Relaxed crystal structures

K5SnAs3 (P21/c), relaxed in r2SCAN+rVV10:
{"group": "P2_1/c", "cell": {"a": 9.202, "b": 8.192, "c": 17.691, "beta": 121.12}, "sites": [["K", "4e", 0.0021, 0.1779, 0.4211], ["K", "4e", 0.0646, 0.5065, 0.7598], ["K", "4e", 0.2843, 0.0024, 0.0914], ["K", "4e", 0.3192, 0.1675, 0.741], ["K", "4e", 0.4112, 0.5156, 0.076], ["Sn", "4e", 0.3377, 0.6403, 0.4135], ["As", "4e", 0.0769, 0.744, 0.92], ["As", "4e", 0.3484, 0.7288, 0.2735], ["As", "4e", 0.3582, 0.1891, 0.9359]]}

Cs2Te2 (P63/mmc), relaxed in r2SCAN:
{"group": "P6_3/mmc", "cell": {"a": 6.225, "c": 12.695}, "sites": [["Cs", "2a", 0, 0, 0], ["Cs", "2c", "1/3", "2/3", 0.25], ["Te", "4f", "1/3", "2/3", 0.6399]]}
